Relaxed structures from a DFT study of interstitial H in amorphous InGaZnO4 of low density (4.75 g/cm³)

They can include metastable forms and reference structures, such as a clean host or a free molecule. Learned potentials proposed many of the starting structures, and made any amorphous part.

A periodic cell (Ga24HIn24O96Zn24, charge -1), relaxed in HSE06:
169
Lattice="13.7357 0 0 0 13.7357 0 0 0 13.7357" pbc="T T T"
Ga 9.768 1.87 0.04
O 9.3 9.594 0.044
O 13.135 3.237 0.055
Ga 9.347 5.032 0.134
O 7.963 1.25 0.208
Ga 13.19 11.694 0.202
O 6.639 7.454 0.259
O 9.159 12.496 0.314
Ga 6.301 5.681 0.478
Zn 2.744 9.419 0.489
O 10.23 3.514 0.794
Zn 5.183 8.46 0.751
O 6.455 11.902 0.759
Zn 8.372 8.091 0.895
O 12.029 12.905 0.923
In 1.419 3.377 0.975
O 1.073 11.583 1.029
In 4.271 1.895 1.084
O 1.927 5.48 1.068
O 9.163 6.377 1.352
O 1.041 8.9 1.358
O 4.037 13.542 1.416
Ga 12.049 3.837 1.457
In 8.459 10.952 1.469
O 0.657 0.928 1.563
Zn 2.079 13.239 1.555
O 11.796 5.644 1.674
In 0.159 6.356 1.664
O 4.186 9.536 1.909
O 9.944 1.041 1.994
Zn 7.935 0.866 2.178
O 2.83 2.774 2.345
O 6.329 5.393 2.324
Ga 10.801 13.204 2.298
O 0.127 4.177 2.414
O 7.837 9.274 2.433
Zn 5.562 12.326 2.532
Ga 10.357 6.106 2.729
O 8.166 2.737 2.801
O 5.363 2.656 2.867
In 0.912 10.466 2.872
O 9.851 11.748 2.894
O 11.714 2.85 3.01
Ga 6.78 3.799 3.113
O 6.698 13.693 3.227
Zn 3.79 3.987 3.318
Zn 0.115 0.159 3.356
Ga 9.903 2.745 3.379
O 13.692 7.072 3.509
O 12.733 10.17 3.55
O 1.537 12.555 3.476
O 10.505 7.615 3.688
Ga 4.071 9.631 3.721
O 12.02 13.174 3.729
O 9.756 4.712 3.846
Zn 12.283 8.35 3.865
In 5.899 6.599 4.004
Zn 8.777 8.666 3.977
O 4.644 11.393 3.961
Zn 5.584 1.093 4.231
In 13.376 3.32 4.174
O 4.218 5.394 4.369
O 2.299 9.939 4.368
In 11.129 11.129 4.432
O 7.803 7.027 4.552
O 4.642 8.125 4.598
O 10.025 1.693 4.903
O 6.902 4.513 4.878
In 3.049 12.354 4.916
O 3.825 0.549 4.959
O 13.639 1.425 4.954
Zn 11.675 0.7 5.123
Ga 8.6 5.425 5.123
Ga 0.039 6.55 5.272
O 9.829 9.655 5.324
Zn 3.436 6.71 5.52
O 13.578 4.725 5.59
O 1.627 7.237 5.832
O 12.487 7.737 5.809
O 5.724 1.952 6.037
In 10.553 7.904 6.344
Zn 1.883 9.714 6.301
Ga 6.66 3.456 6.442
O 11.361 11.691 6.354
Ga 3.871 1.527 6.505
O 9.531 6.129 6.53
O 8.484 3.631 6.727
O 2.562 11.522 6.719
Zn 0.393 0.947 6.825
In 9.782 2.065 6.899
O 11.491 0.781 7.09
O 2.405 0.629 7.379
Zn 13.164 4.158 7.431
Zn 10.174 10.538 7.409
O 3.461 2.964 7.524
O 3.621 6.309 7.455
O 11.235 3.554 7.609
O 13.655 12.97 7.667
Ga 11.829 12.802 7.767
In 1.716 6.982 7.93
O 6.108 4.232 7.981
O 1.413 9.037 7.977
O 10.11 8.818 8.111
O 0.067 2.406 8.175
In 9.73 4.919 8.17
O 13.661 5.863 8.182
In 1.81 12.508 8.4
In 4.114 4.692 8.557
O 10.369 12.013 8.679
O 9.602 1.623 8.951
In 2.087 2.203 8.979
In 11.795 1.985 9.059
O 2.244 4.274 9.536
O 10.832 6.119 9.482
Ga 12.632 6.325 9.62
Ga 6.78 3.856 9.684
O 8.506 4.431 9.772
O 12.945 8.155 9.943
O 11.893 13.732 9.898
O 1.611 0.333 9.999
O 1.937 7.204 10.024
In 9.377 7.912 10.001
In 1.096 9.149 10.043
O 1.7 11.179 9.995
O 6.852 2.056 10.284
O 5.221 4.503 10.425
Ga 10.364 12.659 10.352
Ga 8.647 1.548 10.494
O 11.621 3.224 10.639
H 12.236 8.461 10.573
Ga 1.549 5.551 10.692
Zn 13.58 0.047 10.759
O 3.584 1.987 10.762
O 13.473 5.374 11.047
Zn 10.007 4.189 11.072
O 8.889 13.533 11.122
Zn 5.333 1.167 11.209
O 11.075 8.418 11.651
O 10.789 11.509 11.746
Zn 13.056 3.554 11.805
Ga 2.248 1.203 11.86
O 0.404 1.714 11.869
O 9.024 2.609 12.003
In 4.091 3.742 12.021
In 1.837 11.592 12.023
O 5.829 13.211 11.957
O 2.543 5.144 12.146
O 0.923 9.635 12.123
O 10.344 5.488 12.443
O 13.691 12.721 12.466
Zn 11.651 6.804 12.59
O 2.79 13.369 12.614
Ga 10.71 9.871 12.666
Zn 7.23 2.809 12.945
In 7.609 13.143 12.93
O 11.182 1.032 12.973
O 5.385 2.285 13.02
O 3.472 10.748 13.009
Zn 10.741 12.901 13.073
O 2.709 2.444 13.329
In 4.588 12.376 13.412
O 7.594 4.6 13.508
O 3.603 7.812 13.54
Ga 0.017 8.894 13.53
In 13.15 0.994 13.64
Ga 3.14 6.111 13.601
O 13.229 7.169 13.565
O 4.673 5.027 13.704
O 12.319 10.099 13.721
